Relaxed structures from a DFT study of NbCl5 adsorbed on bare Rh(111)

They can include metastable forms and reference structures, such as a clean host or a free molecule. Learned potentials proposed many of the starting structures, and made any amorphous part.

A slab (Cl5NbRh64), relaxed in r2SCAN+rVV10 with the first 32 atoms held:
70
Lattice="10.7142 0 0 -5.3571 9.2788 0 0 0 27" pbc="T T F"
Rh 0 1.546 5
Rh 2.679 1.546 5
Rh 5.357 1.546 5
Rh 8.036 1.546 5
Rh -1.339 3.866 5
Rh 1.339 3.866 5
Rh 4.018 3.866 5
Rh 6.696 3.866 5
Rh -2.679 6.186 5
Rh 0 6.186 5
Rh 2.679 6.186 5
Rh 5.357 6.186 5
Rh -4.018 8.506 5
Rh -1.339 8.506 5
Rh 1.339 8.506 5
Rh 4.018 8.506 5
Rh 1.339 0.773 7.187
Rh 4.018 0.773 7.187
Rh 6.696 0.773 7.187
Rh 9.375 0.773 7.187
Rh 0 3.093 7.187
Rh 2.679 3.093 7.187
Rh 5.357 3.093 7.187
Rh 8.036 3.093 7.187
Rh -1.339 5.413 7.187
Rh 1.339 5.413 7.187
Rh 4.018 5.413 7.187
Rh 6.696 5.413 7.187
Rh -2.679 7.732 7.187
Rh 0 7.732 7.187
Rh 2.679 7.732 7.187
Rh 5.357 7.732 7.187
Rh 8.043 0.009 9.304
Rh 1.333 2.32 9.334
Rh 6.689 2.313 9.332
Rh -2.678 4.644 9.325
Rh -0.008 4.646 9.34
Rh 5.353 4.643 9.324
Rh -4.014 6.963 9.327
Rh 1.324 6.959 9.336
Rh 4.004 6.964 9.329
Rh -2.684 9.277 9.336
Rh -0.008 9.272 9.335
Rh 4.029 2.308 9.356
Rh 9.348 2.31 9.366
Rh 2.67 4.661 9.357
Rh -1.325 6.976 9.393
Rh 5.333 9.265 9.369
Rh 1.346 8.516 11.439
Rh -0.01 1.55 11.491
Rh 2.65 1.561 11.478
Rh 5.325 1.603 11.526
Rh 8.025 1.569 11.549
Rh 1.333 3.849 11.478
Rh -1.342 3.865 11.473
Rh 4.005 3.868 11.479
Rh 6.687 3.902 11.473
Rh 2.708 6.149 11.524
Rh -2.71 6.178 11.478
Rh 5.379 6.174 11.472
Rh -4.031 8.507 11.481
Rh 4.026 8.499 11.538
Rh -0.02 6.158 11.642
Rh -1.385 8.514 11.669
Cl 6.632 1.361 13.591
Cl 3.087 7.42 13.594
Nb 0.534 8.11 13.675
Cl 0.013 5.783 14
Cl -1.748 8.812 14.002
Cl 1.018 8.398 15.969

A slab (Cl5NbRh64), relaxed in r2SCAN+rVV10 with the first 32 atoms held:
70
Lattice="10.7142 0 0 -5.3571 9.2788 0 0 0 27" pbc="T T F"
Rh 0 1.546 5
Rh 2.679 1.546 5
Rh 5.357 1.546 5
Rh 8.036 1.546 5
Rh -1.339 3.866 5
Rh 1.339 3.866 5
Rh 4.018 3.866 5
Rh 6.696 3.866 5
Rh -2.679 6.186 5
Rh 0 6.186 5
Rh 2.679 6.186 5
Rh 5.357 6.186 5
Rh -4.018 8.506 5
Rh -1.339 8.506 5
Rh 1.339 8.506 5
Rh 4.018 8.506 5
Rh 1.339 0.773 7.187
Rh 4.018 0.773 7.187
Rh 6.696 0.773 7.187
Rh 9.375 0.773 7.187
Rh 0 3.093 7.187
Rh 2.679 3.093 7.187
Rh 5.357 3.093 7.187
Rh 8.036 3.093 7.187
Rh -1.339 5.413 7.187
Rh 1.339 5.413 7.187
Rh 4.018 5.413 7.187
Rh 6.696 5.413 7.187
Rh -2.679 7.732 7.187
Rh 0 7.732 7.187
Rh 2.679 7.732 7.187
Rh 5.357 7.732 7.187
Rh 5.35 0.009 9.317
Rh -1.342 2.325 9.325
Rh 1.338 2.316 9.333
Rh 6.673 2.312 9.349
Rh 0 4.649 9.341
Rh 2.673 4.633 9.329
Rh 5.348 4.639 9.332
Rh 8.027 4.65 9.334
Rh -1.349 6.965 9.32
Rh 4.015 6.96 9.329
Rh -5.347 9.277 9.339
Rh 2.674 9.274 9.326
Rh 2.664 0.005 9.373
Rh 4.004 2.301 9.379
Rh -4.006 6.962 9.365
Rh 1.316 6.957 9.356
Rh -0.043 1.566 11.475
Rh 8.043 1.553 11.473
Rh -1.354 3.841 11.466
Rh 1.325 3.889 11.477
Rh 4.008 3.897 11.483
Rh 6.687 3.866 11.475
Rh -2.69 6.165 11.523
Rh 2.669 6.187 11.482
Rh 5.328 6.17 11.482
Rh -1.301 8.511 11.498
Rh 1.358 8.504 11.477
Rh 3.991 8.513 11.476
Rh 2.651 1.589 11.623
Rh 5.385 1.556 11.556
Rh -0.012 6.21 11.566
Rh -4.067 8.496 11.618
Cl -1.427 6.375 13.591
Nb -2.202 9.015 13.681
Cl 5.291 1.073 13.855
Cl 2.115 1.932 13.928
Cl -4.455 8.086 13.932
Cl -1.749 8.619 15.954

A slab (Cl5NbRh64), relaxed in r2SCAN+rVV10 with the first 32 atoms held:
70
Lattice="10.7142 0 0 -5.3571 9.2788 0 0 0 27" pbc="T T F"
Rh 0 1.546 5
Rh 2.679 1.546 5
Rh 5.357 1.546 5
Rh 8.036 1.546 5
Rh -1.339 3.866 5
Rh 1.339 3.866 5
Rh 4.018 3.866 5
Rh 6.696 3.866 5
Rh -2.679 6.186 5
Rh 0 6.186 5
Rh 2.679 6.186 5
Rh 5.357 6.186 5
Rh -4.018 8.506 5
Rh -1.339 8.506 5
Rh 1.339 8.506 5
Rh 4.018 8.506 5
Rh 1.339 0.773 7.187
Rh 4.018 0.773 7.187
Rh 6.696 0.773 7.187
Rh 9.375 0.773 7.187
Rh 0 3.093 7.187
Rh 2.679 3.093 7.187
Rh 5.357 3.093 7.187
Rh 8.036 3.093 7.187
Rh -1.339 5.413 7.187
Rh 1.339 5.413 7.187
Rh 4.018 5.413 7.187
Rh 6.696 5.413 7.187
Rh -2.679 7.732 7.187
Rh 0 7.732 7.187
Rh 2.679 7.732 7.187
Rh 5.357 7.732 7.187
Rh -0.006 0.011 9.325
Rh 8.031 0.007 9.332
Rh -1.339 2.327 9.328
Rh 4.01 2.324 9.321
Rh 2.656 4.637 9.347
Rh 5.359 4.639 9.327
Rh -2.673 4.654 9.347
Rh -4.019 6.962 9.338
Rh 1.342 6.961 9.324
Rh -2.682 9.277 9.327
Rh -0.003 9.276 9.321
Rh 1.313 2.33 9.374
Rh 6.719 2.32 9.354
Rh -0.007 4.657 9.368
Rh -1.349 6.943 9.37
Rh 4.017 6.972 9.352
Rh 2.691 1.546 11.477
Rh 0.015 1.555 11.509
Rh 5.338 1.562 11.48
Rh 7.987 1.573 11.531
Rh 4.026 3.868 11.476
Rh 6.658 3.865 11.481
Rh 2.691 6.188 11.465
Rh 5.338 6.18 11.474
Rh -4.002 8.515 11.473
Rh 1.317 8.518 11.47
Rh 4.015 8.463 11.51
Rh -1.357 8.559 11.472
Rh -1.377 3.86 11.607
Rh 1.374 3.856 11.58
Rh -2.717 6.222 11.621
Rh 0.012 6.241 11.576
Cl 9.348 0.688 13.336
Nb -1.091 4.842 13.672
Cl 0.187 6.953 13.883
Cl 1.148 3.809 13.961
Cl -3.087 6.228 13.984
Cl -1.898 3.405 15.301

A slab (Cl5NbRh64), relaxed in rev-vdW-DF2 with the first 32 atoms held:
70
Lattice="10.7806 0 0 -5.3903 9.3363 0 0 0 27.1674" pbc="T T F"
Rh 0 1.556 5.031
Rh 2.696 1.556 5.031
Rh 5.39 1.556 5.031
Rh 8.086 1.556 5.031
Rh -1.347 3.89 5.031
Rh 1.347 3.89 5.031
Rh 4.043 3.89 5.031
Rh 6.737 3.89 5.031
Rh -2.696 6.224 5.031
Rh 0 6.224 5.031
Rh 2.696 6.224 5.031
Rh 5.39 6.224 5.031
Rh -4.043 8.559 5.031
Rh -1.347 8.559 5.031
Rh 1.347 8.559 5.031
Rh 4.043 8.559 5.031
Rh 1.347 0.778 7.232
Rh 4.043 0.778 7.232
Rh 6.737 0.778 7.232
Rh 9.433 0.778 7.232
Rh 0 3.112 7.232
Rh 2.696 3.112 7.232
Rh 5.39 3.112 7.232
Rh 8.086 3.112 7.232
Rh -1.347 5.447 7.232
Rh 1.347 5.447 7.232
Rh 4.043 5.447 7.232
Rh 6.738 5.447 7.232
Rh -2.696 7.78 7.232
Rh 0 7.78 7.232
Rh 2.696 7.78 7.232
Rh 5.39 7.78 7.232
Rh -0.001 0.026 9.425
Rh 8.079 0.027 9.424
Rh 1.336 2.344 9.39
Rh 4.036 2.338 9.384
Rh 6.738 2.344 9.394
Rh 9.429 2.321 9.362
Rh -2.697 4.68 9.395
Rh -0.006 4.683 9.396
Rh 2.672 4.665 9.415
Rh 5.404 4.665 9.414
Rh -4.045 7.007 9.398
Rh 1.337 7.006 9.401
Rh 4.039 7.008 9.394
Rh -2.698 9.332 9.387
Rh -0.005 9.334 9.386
Rh -1.356 6.983 9.453
Rh 2.715 1.545 11.544
Rh 5.355 1.547 11.546
Rh -1.353 3.882 11.499
Rh 1.346 8.563 11.546
Rh 0.007 1.553 11.607
Rh 8.062 1.556 11.619
Rh 1.393 3.885 11.595
Rh 4.035 3.899 11.552
Rh 6.676 3.892 11.596
Rh 2.708 6.239 11.55
Rh 5.364 6.242 11.551
Rh -4.051 8.571 11.553
Rh -1.357 8.592 11.551
Rh 4.035 8.566 11.563
Rh -2.723 6.257 11.737
Rh 0.013 6.252 11.713
Cl 0.468 2.937 13.673
Cl 7.556 2.892 13.67
Nb -1.402 4.799 13.762
Cl -3.151 6.429 14.086
Cl 0.353 6.416 14.085
Cl -1.411 4.228 16.058

A slab (Cl5NbRh64), relaxed in vdW-DF2 with the first 32 atoms held:
70
Lattice="11.1738 0 0 -5.5869 9.6768 0 0 0 28.1583" pbc="T T F"
Rh 0 1.612 5.215
Rh 2.794 1.612 5.215
Rh 5.587 1.612 5.215
Rh 8.381 1.612 5.215
Rh -1.396 4.032 5.215
Rh 1.396 4.032 5.215
Rh 4.19 4.032 5.215
Rh 6.983 4.032 5.215
Rh -2.794 6.451 5.215
Rh 0 6.451 5.215
Rh 2.794 6.451 5.215
Rh 5.587 6.451 5.215
Rh -4.19 8.871 5.215
Rh -1.396 8.871 5.215
Rh 1.396 8.871 5.215
Rh 4.19 8.871 5.215
Rh 1.396 0.806 7.495
Rh 4.19 0.806 7.495
Rh 6.983 0.806 7.495
Rh 9.777 0.806 7.495
Rh 0 3.226 7.495
Rh 2.794 3.226 7.495
Rh 5.587 3.226 7.495
Rh 8.381 3.226 7.495
Rh -1.396 5.645 7.495
Rh 1.396 5.645 7.495
Rh 4.19 5.645 7.495
Rh 6.983 5.645 7.495
Rh -2.794 8.064 7.495
Rh 0 8.064 7.495
Rh 2.794 8.064 7.495
Rh 5.587 8.064 7.495
Rh -0.004 0.012 9.726
Rh -1.398 2.424 9.709
Rh 1.386 2.438 9.732
Rh 4.184 2.424 9.718
Rh 6.99 2.432 9.731
Rh -4.188 7.253 9.737
Rh 1.387 7.26 9.734
Rh 4.183 7.255 9.727
Rh -2.797 9.67 9.72
Rh -0.005 9.674 9.719
Rh 8.373 0.038 9.768
Rh -2.787 4.849 9.751
Rh 2.766 4.836 9.756
Rh 5.608 4.83 9.76
Rh -0.012 4.856 9.771
Rh -1.407 7.234 9.791
Rh 0.001 1.591 11.953
Rh 2.8 1.598 11.957
Rh 5.545 1.601 11.959
Rh 8.376 1.609 12.042
Rh -1.352 4.03 12.039
Rh 4.182 4.037 11.968
Rh 6.912 4.027 12.001
Rh 2.803 6.468 11.962
Rh 5.549 6.473 11.964
Rh -4.215 8.893 11.962
Rh -1.416 8.915 11.958
Rh 1.407 8.888 11.954
Rh 4.185 8.877 11.976
Rh 1.443 4.007 12.054
Rh -2.836 6.5 12.133
Rh 0.001 6.51 12.156
Cl 7.916 3.036 14.184
Nb -1.278 5.019 14.333
Cl 0.967 3.733 14.451
Cl -3.237 6.529 14.596
Cl 0.161 7.01 14.626
Cl -1.4 4.362 16.634

A slab (Cl5NbRh64), relaxed in rev-vdW-DF2 with the first 32 atoms held:
70
Lattice="10.7806 0 0 -5.3903 9.3363 0 0 0 27.1674" pbc="T T F"
Rh 0 1.556 5.031
Rh 2.696 1.556 5.031
Rh 5.39 1.556 5.031
Rh 8.086 1.556 5.031
Rh -1.347 3.89 5.031
Rh 1.347 3.89 5.031
Rh 4.043 3.89 5.031
Rh 6.737 3.89 5.031
Rh -2.696 6.224 5.031
Rh 0 6.224 5.031
Rh 2.696 6.224 5.031
Rh 5.39 6.224 5.031
Rh -4.043 8.559 5.031
Rh -1.347 8.559 5.031
Rh 1.347 8.559 5.031
Rh 4.043 8.559 5.031
Rh 1.347 0.778 7.232
Rh 4.043 0.778 7.232
Rh 6.737 0.778 7.232
Rh 9.433 0.778 7.232
Rh 0 3.112 7.232
Rh 2.696 3.112 7.232
Rh 5.39 3.112 7.232
Rh 8.086 3.112 7.232
Rh -1.347 5.447 7.232
Rh 1.347 5.447 7.232
Rh 4.043 5.447 7.232
Rh 6.738 5.447 7.232
Rh -2.696 7.78 7.232
Rh 0 7.78 7.232
Rh 2.696 7.78 7.232
Rh 5.39 7.78 7.232
Rh -0.006 0.01 9.388
Rh 2.691 0 9.387
Rh 8.081 0.007 9.393
Rh -1.348 2.339 9.385
Rh 1.323 2.347 9.433
Rh 4.034 2.34 9.382
Rh 6.757 2.334 9.412
Rh -2.693 4.685 9.409
Rh -0.007 4.688 9.426
Rh 2.672 4.665 9.408
Rh 5.39 4.669 9.387
Rh -4.046 7.006 9.397
Rh -1.36 6.989 9.433
Rh 1.349 7.005 9.385
Rh 4.041 7.015 9.41
Rh -0.005 9.335 9.381
Rh 2.707 1.557 11.55
Rh 2.708 6.227 11.537
Rh 5.372 6.218 11.546
Rh -4.026 8.567 11.545
Rh -1.364 8.612 11.545
Rh 1.327 8.572 11.539
Rh 0.015 1.567 11.578
Rh 5.371 1.571 11.553
Rh 8.037 1.583 11.598
Rh 1.376 3.883 11.647
Rh 4.05 3.892 11.55
Rh 6.699 3.889 11.553
Rh 0.013 6.274 11.648
Rh 4.04 8.517 11.582
Rh -1.383 3.886 11.657
Rh -2.727 6.256 11.714
Cl 9.407 0.707 13.411
Nb -1.177 4.92 13.751
Cl 1.079 3.881 14.028
Cl 0.117 7.013 13.968
Cl -3.168 6.308 14.078
Cl -1.965 3.451 15.366

A slab (Cl5NbRh64), relaxed in vdW-DF2 with the first 32 atoms held:
70
Lattice="11.1738 0 0 -5.5869 9.6768 0 0 0 28.1583" pbc="T T F"
Rh 0 1.612 5.215
Rh 2.794 1.612 5.215
Rh 5.587 1.612 5.215
Rh 8.381 1.612 5.215
Rh -1.396 4.032 5.215
Rh 1.396 4.032 5.215
Rh 4.19 4.032 5.215
Rh 6.983 4.032 5.215
Rh -2.794 6.451 5.215
Rh 0 6.451 5.215
Rh 2.794 6.451 5.215
Rh 5.587 6.451 5.215
Rh -4.19 8.871 5.215
Rh -1.396 8.871 5.215
Rh 1.396 8.871 5.215
Rh 4.19 8.871 5.215
Rh 1.396 0.806 7.495
Rh 4.19 0.806 7.495
Rh 6.983 0.806 7.495
Rh 9.777 0.806 7.495
Rh 0 3.226 7.495
Rh 2.794 3.226 7.495
Rh 5.587 3.226 7.495
Rh 8.381 3.226 7.495
Rh -1.396 5.645 7.495
Rh 1.396 5.645 7.495
Rh 4.19 5.645 7.495
Rh 6.983 5.645 7.495
Rh -2.794 8.064 7.495
Rh 0 8.064 7.495
Rh 2.794 8.064 7.495
Rh 5.587 8.064 7.495
Rh 2.787 -0.001 9.718
Rh 8.38 0.009 9.727
Rh 11.165 0.013 9.722
Rh -1.397 2.436 9.736
Rh 4.184 2.425 9.715
Rh -2.78 4.848 9.749
Rh 2.766 4.834 9.747
Rh 5.591 4.838 9.72
Rh -4.182 7.253 9.743
Rh 1.393 7.256 9.725
Rh -0.003 9.674 9.713
Rh 1.363 2.43 9.777
Rh 7.015 2.417 9.758
Rh -0.007 4.853 9.784
Rh -1.4 7.235 9.777
Rh 4.187 7.277 9.75
Rh 2.808 6.451 11.95
Rh 1.368 8.89 11.944
Rh 0.022 1.621 11.99
Rh 2.813 1.604 11.961
Rh 5.566 1.627 11.97
Rh 8.32 1.649 12.028
Rh 4.206 4.033 11.961
Rh 6.948 4.029 11.968
Rh 5.561 6.441 11.957
Rh 4.186 8.81 11.998
Rh -4.174 8.884 11.954
Rh -1.41 8.927 11.955
Rh 1.455 4.017 12.085
Rh -2.845 6.497 12.078
Rh 0.009 6.529 12.094
Rh -1.433 4.035 12.191
Cl 9.718 0.665 13.935
Nb -0.977 4.918 14.327
Cl 1.267 3.82 14.597
Cl -3.023 6.351 14.589
Cl 0.303 7.051 14.601
Cl -1.858 3.486 15.977
